Relaxed structures: In0.3125Al0.375Ga0.3125N/Al0.875Ga0.125N on Al0.0625Ga0.9375N(0001)

Each layer is strained to the substrate's lattice, and an alloy is one quasirandom cell.

Bulk In0.3125Al0.375Ga0.3125N, strained in its (0001) plane (6 Al, 5 Ga, 5 In and 16 N atoms), relaxed in r2SCAN+rVV10:
32
Lattice="6.354 0 0 -3.177 5.5027 0 0 0 10.7322" pbc="T T T"
N 1.682 0.94 0.489
N 0.118 3.735 0.476
N 4.688 0.825 0.56
N 3.088 3.622 0.802
In 0 1.84 1.316
Ga 3.186 1.795 1.316
In -1.534 4.577 1.419
Ga 1.562 4.58 1.392
N 3.266 1.92 3.307
N -0.094 1.953 3.432
N 1.562 4.542 3.401
N -1.575 4.45 3.524
Ga 4.766 0.917 4.03
Al 3.17 3.673 4.036
In 1.59 0.944 4.124
Al -0.002 3.673 4.127
N 4.856 0.834 5.967
N 3.169 3.805 5.958
N -0.001 3.7 6.051
N 1.492 0.844 6.206
Al 1.59 4.598 6.645
Al -1.598 4.575 6.697
Ga -0.03 1.832 6.764
In 3.215 1.855 6.769
N 1.511 4.692 8.535
N -1.521 4.654 8.594
N -0.022 1.786 8.759
N 3.188 1.708 8.857
Al 1.597 0.892 9.336
Ga 0.015 3.696 9.278
Al 4.749 0.878 9.38
In 3.147 3.71 9.438

Bulk Al0.875Ga0.125N, strained in its (0001) plane (Al0.875Ga0.125N), relaxed in r2SCAN+rVV10:
{"group": "Cm", "cell": {"a": 11.005, "b": 6.354, "c": 9.883, "beta": 90.0}, "sites": [["Al", "2a", 0.166, 0, 0.1229], ["Al", "2a", 0.1667, 0.5, 0.622], ["Al", "2a", 0.1668, 0.5, 0.1222], ["Al", "2a", 0.3332, 0.5, 0.3721], ["Al", "2a", 0.3334, 0.5, 0.8722], ["Al", "2a", 0.3336, 0, 0.3706], ["Al", "4b", 0.0831, 0.251, 0.8733], ["Al", "4b", 0.0833, 0.2506, 0.371], ["Al", "4b", 0.4168, 0.2504, 0.6209], ["Al", "4b", 0.4168, 0.2511, 0.1234], ["Ga", "2a", 0.1664, 0, 0.6212], ["Ga", "2a", 0.334, 0, 0.8735], ["N", "2a", 0.1631, 0, 0.8193], ["N", "2a", 0.1663, 0, 0.3156], ["N", "2a", 0.1667, 0.5, 0.8157], ["N", "2a", 0.167, 0.5, 0.3145], ["N", "2a", 0.333, 0.5, 0.565], ["N", "2a", 0.3334, 0.5, 0.0652], ["N", "2a", 0.3336, 0, 0.0719], ["N", "2a", 0.337, 0, 0.5632], ["N", "4b", 0.0816, 0.2561, 0.5629], ["N", "4b", 0.0831, 0.2504, 0.0661], ["N", "4b", 0.4166, 0.251, 0.3154], ["N", "4b", 0.4186, 0.2556, 0.8135]]}

A superlattice of the two layers (30 Al, 10 Ga, 8 In and 48 N atoms), relaxed in r2SCAN:
96
Lattice="6.354 0 0 -3.177 5.5027 0 0 0 30.9224" pbc="T T T"
N 4.682 0.866 0.641
N 1.7 0.981 0.606
N 3.089 3.64 0.633
N 0.112 3.75 0.562
Ga 3.198 1.862 1.343
In 0 1.862 1.378
In -1.574 4.58 1.409
Ga 1.591 4.59 1.373
N 3.285 1.968 3.337
N 1.589 4.559 3.41
N -0.081 1.973 3.489
N -1.568 4.468 3.531
Ga 4.775 0.935 4.034
In 1.614 0.962 4.115
Al 0.011 3.7 4.125
Al 3.184 3.705 4.062
N 4.859 0.846 5.981
N 3.176 3.826 5.984
N 0.005 3.722 6.059
N 1.499 0.859 6.21
Al 1.593 4.614 6.645
Ga -0.024 1.849 6.747
Al -1.589 4.593 6.693
In 3.219 1.87 6.761
N 1.509 4.695 8.54
N -1.514 4.659 8.597
N -0.02 1.79 8.756
N 3.189 1.712 8.857
Al 1.597 0.896 9.315
Ga 0.017 3.697 9.267
Al 4.752 0.882 9.36
In 3.15 3.715 9.412
N 1.674 0.93 11.209
N 0.116 3.724 11.21
N 4.687 0.814 11.276
N 3.083 3.615 11.517
In -0.006 1.826 12.027
Ga 3.184 1.785 12
In -1.542 4.568 12.125
Ga 1.562 4.574 12.101
N 3.267 1.897 13.99
N 1.563 4.526 14.127
N -0.103 1.919 14.159
N -1.587 4.428 14.245
Al 3.163 3.629 14.732
In 1.604 0.928 14.809
Ga 4.741 0.901 14.752
Al -0.005 3.651 14.81
N 4.747 0.898 16.735
N -0.001 3.647 16.713
N 3.155 3.633 16.668
N 1.58 0.9 16.921
Al -0.025 1.825 17.338
Al 3.178 1.826 17.347
Al -1.605 4.541 17.313
Al 1.582 4.56 17.297
N -0.021 1.825 19.218
N 3.181 1.828 19.224
N -1.601 4.552 19.2
N 1.584 4.569 19.196
Al 1.579 0.898 19.754
Al 4.759 0.904 19.788
Al -0.012 3.653 19.777
Al 3.174 3.654 19.788
N 1.583 0.903 21.658
N 4.761 0.945 21.67
N -0.042 3.642 21.657
N 3.208 3.642 21.665
Al 0.002 1.826 22.241
Al 3.165 1.824 22.242
Al -1.592 4.581 22.253
Ga 1.582 4.573 22.258
N 0.038 1.853 24.13
N 3.138 1.851 24.131
N 1.586 4.541 24.197
N -1.588 4.584 24.151
Al 1.587 0.914 24.732
Ga 4.767 0.925 24.738
Al -0.009 3.661 24.743
Al 3.185 3.662 24.734
N 1.59 0.919 26.627
N -0.002 3.667 26.636
N 3.186 3.668 26.62
N 4.77 0.925 26.679
Al 0.007 1.836 27.224
Al 3.178 1.842 27.205
Al -1.59 4.588 27.209
Al 1.597 4.584 27.191
N 0.004 1.837 29.115
N 3.187 1.848 29.085
N -1.59 4.592 29.102
N 1.605 4.596 29.067
Al 0.025 3.69 29.638
Al 1.613 0.932 29.663
Al 4.756 0.91 29.666
Al 3.166 3.673 29.667

A superlattice of the two layers (31 Al, 10 Ga, 7 In and 48 N atoms), relaxed in r2SCAN:
96
Lattice="6.354 0 0 -3.177 5.5027 0 0 0 30.9224" pbc="T T T"
N -0.084 1.964 0.65
N 3.276 1.956 0.688
N -1.575 4.461 0.681
N 1.589 4.557 0.789
Ga 4.791 0.947 1.335
In 1.579 0.936 1.364
Al -0.013 3.682 1.371
Al 3.203 3.705 1.357
N 4.881 0.859 3.276
N 0.002 3.72 3.323
N 3.2 3.835 3.275
N 1.505 0.859 3.469
Al 1.602 4.617 3.916
Ga -0.008 1.855 4.039
In 3.223 1.871 4.034
Al -1.577 4.601 3.989
N 1.519 4.7 5.823
N -1.503 4.672 5.894
N 3.2 1.72 6.14
N -0.005 1.798 6.052
Al 1.611 0.908 6.62
Ga 0.028 3.705 6.56
Al 4.761 0.889 6.653
In 3.159 3.72 6.708
N 1.69 0.946 8.519
N 0.126 3.734 8.505
N 4.697 0.828 8.583
N 3.095 3.624 8.822
In 0.007 1.841 9.339
Ga 3.196 1.799 9.329
In -1.527 4.58 9.43
Ga 1.569 4.582 9.405
N 3.27 1.908 11.343
N 1.564 4.53 11.431
N -0.092 1.939 11.479
N -1.572 4.435 11.549
Al 3.171 3.663 12.049
In 1.595 0.924 12.145
Ga 4.765 0.898 12.059
Al 0 3.666 12.15
N 4.847 0.805 14.022
N 3.161 3.793 13.98
N -0.003 3.697 14.091
N 1.493 0.816 14.246
Al -1.615 4.548 14.73
Al 1.594 4.568 14.7
Ga -0.031 1.824 14.759
In 3.205 1.85 14.781
N 1.58 4.565 16.647
N -0.03 1.815 16.731
N -1.613 4.544 16.658
N 3.164 1.813 16.896
Al 1.556 0.875 17.302
Al 4.761 0.883 17.328
Al -0.02 3.653 17.266
Al 3.163 3.665 17.318
N 1.562 0.889 19.205
N 4.763 0.93 19.212
N -0.05 3.641 19.168
N 3.198 3.654 19.201
Al -0.008 1.825 19.784
Al 3.158 1.822 19.759
Al -1.6 4.573 19.8
Ga 1.57 4.567 19.808
N 0.027 1.855 21.678
N 3.13 1.85 21.664
N 1.576 4.538 21.749
N -1.594 4.577 21.702
Al 1.581 0.914 22.274
Ga 4.753 0.924 22.29
Al -0.016 3.659 22.301
Al 3.176 3.656 22.289
N 1.584 0.918 24.173
N 4.76 0.922 24.242
N -0.009 3.665 24.194
N 3.176 3.664 24.186
Al 0.004 1.834 24.777
Al 3.164 1.836 24.776
Al -1.595 4.591 24.764
Al 1.585 4.581 24.765
N 0.007 1.837 26.668
N 3.168 1.839 26.666
N -1.591 4.599 26.656
N 1.589 4.59 26.655
Al 4.763 0.922 27.23
Al -0.001 3.679 27.221
Al 3.176 3.677 27.229
Al 1.589 0.922 27.261
N 4.766 0.96 29.12
N -0.027 3.67 29.099
N 3.209 3.667 29.112
N 1.593 0.928 29.173
Al -0.013 1.867 29.7
Al 3.198 1.864 29.72
Al -1.582 4.575 29.718
Ga 1.587 4.59 29.74
